Relaxed crystal structures

LiTi5N6 (C2/m), relaxed in PBEsol:
{"group": "C2/m", "cell": {"a": 5.12, "b": 8.863, "c": 5.112, "beta": 109.5}, "sites": [["Li", "2b", 0, 0.5, 0], ["Ti", "4g", 0, 0.1662, 0], ["Ti", "2c", 0, 0, 0.5], ["Ti", "4h", 0, 0.3384, 0.5], ["N", "4i", 0.2466, 0, 0.2504], ["N", "8j", 0.2541, 0.3312, 0.2546]]}
